Relaxed surfaces of Co2TiAs (Fm-3m)

Miller indices refer to the conventional cell with roughly a = 5.8 Å. A slab's termination, or an adsorbate's site, needn't be the most stable one. Unless it was free, the lattice is the bulk crystal's, which may come from another functional.

A (110) slab (5 As, 10 Co and 5 Ti atoms, net moment 11.1 μB), relaxed in r2SCAN with the first 4 atoms held:
20
Lattice="4.1333 0 0 0 5.8454 0 0 0 22.9666" pbc="T T F"
Ti 0 0 11.483
Co 2.067 1.461 11.483
As 0 2.923 11.483
Co 2.067 4.384 11.483
As 0 2.923 7.239
Ti 0 0 7.36
Co 2.067 1.478 7.548
Co 2.067 4.367 7.548
As 2.067 0 9.412
Co 0 1.445 9.434
Ti 2.067 2.923 9.434
Co 0 4.401 9.434
Co 0 1.445 13.533
Ti 2.067 2.923 13.533
Co 0 4.401 13.533
As 2.067 0 13.555
Co 2.067 1.478 15.418
Co 2.067 4.367 15.418
Ti 0 0 15.606
As 0 2.923 15.727

A (111) slab (8 As, 16 Co and 8 Ti atoms, net moment 16.4 μB), relaxed in r2SCAN with the first 14 atoms held:
32
Lattice="4.1333 0 0 0 7.1591 0 0 0 28.1993" pbc="T T F"
Co 0 0 11.569
Co 2.067 3.58 11.569
Ti 0 2.386 12.412
Ti 2.067 5.966 12.412
Co 2.067 1.193 13.256
Co 0 4.773 13.256
As 0 0 14.1
As 2.067 3.58 14.1
Co 0 2.386 14.943
Co 2.067 5.966 14.943
Ti 2.067 1.193 15.787
Ti 0 4.773 15.787
Co 0 0 16.631
Co 2.067 3.58 16.631
As 0 2.321 7.59
Co 0 4.639 8.424
Co 2.067 1.284 8.48
Ti 2.067 3.594 8.905
Ti 0 0 8.956
Co 2.067 6.009 9.865
Co 0 2.382 10.037
As 0 4.799 10.719
As 2.067 1.174 10.754
As 0 2.405 17.446
As 2.067 5.94 17.48
Co 2.067 1.197 18.162
Co 0 4.729 18.334
Ti 2.067 3.579 19.243
Ti 0 7.144 19.294
Co 0 2.296 19.719
Co 2.067 6.099 19.775
As 2.067 1.258 20.609

A (331) slab (16 As, 32 Co and 16 Ti atoms, net moment 28.2 μB), relaxed in r2SCAN with the first 22 atoms held:
64
Lattice="8.2666 0 0 2.0666 9.0083 0 0 0 25.4281" pbc="T T F"
Co 2.067 5.215 11.038
Co 6.2 5.215 11.038
As 4.133 3.793 11.373
As 8.267 3.793 11.373
Co 2.067 2.371 11.708
Co 6.2 2.371 11.708
Ti 4.133 0.948 12.044
Ti 8.267 0.948 12.044
Co 4.133 8.534 12.379
Co 8.267 8.534 12.379
As 2.067 7.112 12.714
As 6.2 7.112 12.714
Co 4.133 5.689 13.049
Co 8.267 5.689 13.049
Ti 2.067 4.267 13.385
Ti 6.2 4.267 13.385
Co 4.133 2.845 13.72
Co 8.267 2.845 13.72
As 2.067 1.422 14.055
As 6.2 1.422 14.055
Co 0 0 14.39
Co 4.133 0 14.39
As 4.136 2.615 7.528
Ti 6.2 8.929 8.02
Ti 8.27 0.035 8.071
Co 2.185 1.248 8.069
Co 6.09 1.251 8.069
As 2.063 6.146 8.617
As 6.206 6.157 8.614
Co 4.109 7.541 8.579
Co 8.289 7.551 8.587
Co 4.131 4.721 9.145
Ti 2.047 3.385 9.191
Ti 6.217 3.387 9.188
Co 8.262 4.832 9.232
Co 8.266 1.939 9.67
Co 4.129 1.906 9.855
As 2.051 0.443 10.124
As 6.215 0.449 10.124
Co 2.075 8.04 10.427
Co 6.192 8.055 10.417
Ti 4.134 6.602 10.704
Ti 8.267 6.634 10.733
Ti 4.133 7.621 14.724
Ti 8.266 7.59 14.695
Co 2.074 6.168 15.011
Co 6.191 6.184 15.002
As 4.149 4.772 15.304
As 8.251 4.766 15.304
Co 2.071 3.309 15.573
Co 6.201 3.276 15.758
Co 6.205 0.383 16.196
Ti 4.153 1.831 16.237
Ti 8.25 1.828 16.24
Co 2.069 0.494 16.283
Co 4.157 6.683 16.849
Co 8.244 6.673 16.841
As 2.061 8.067 16.814
As 6.204 8.077 16.811
Co 4.015 3.967 17.359
Co 8.377 3.964 17.359
Ti 6.196 5.18 17.357
Ti 2.067 5.294 17.408
As 2.064 2.601 17.9

A (211) slab (9 As, 18 Co and 9 Ti atoms, net moment 15.1 μB), relaxed in r2SCAN with the first 12 atoms held:
36
Lattice="4.1333 0 0 0 10.1245 0 0 0 24.2454" pbc="T T F"
Co 0 0.844 10.93
Ti 0 3.375 10.93
Co 0 5.906 10.93
As 0 8.437 10.93
Ti 2.067 0 12.123
Co 2.067 2.531 12.123
As 2.067 5.062 12.123
Co 2.067 7.593 12.123
As 0 1.687 13.316
Co 0 4.219 13.316
Ti 0 6.75 13.316
Co 0 9.281 13.316
Ti 2.067 3.338 7.473
As 2.067 8.53 7.5
Co 2.067 0.914 7.695
Co 2.067 5.991 7.705
As 0 5.047 8.214
Ti 0 10.111 8.432
Co 0 2.584 8.569
Co 0 7.63 8.634
Ti 2.067 6.735 9.743
As 2.067 1.695 9.803
Co 2.067 4.213 9.803
Co 2.067 9.269 9.849
Co 2.067 0.855 14.396
Co 2.067 5.911 14.442
As 2.067 8.429 14.443
Ti 2.067 3.389 14.503
Co 0 2.494 15.611
Co 0 7.541 15.677
Ti 0 0.013 15.813
As 0 5.077 16.031
Co 2.067 4.134 16.54
Co 2.067 9.21 16.55
As 2.067 1.594 16.746
Ti 2.067 6.787 16.772
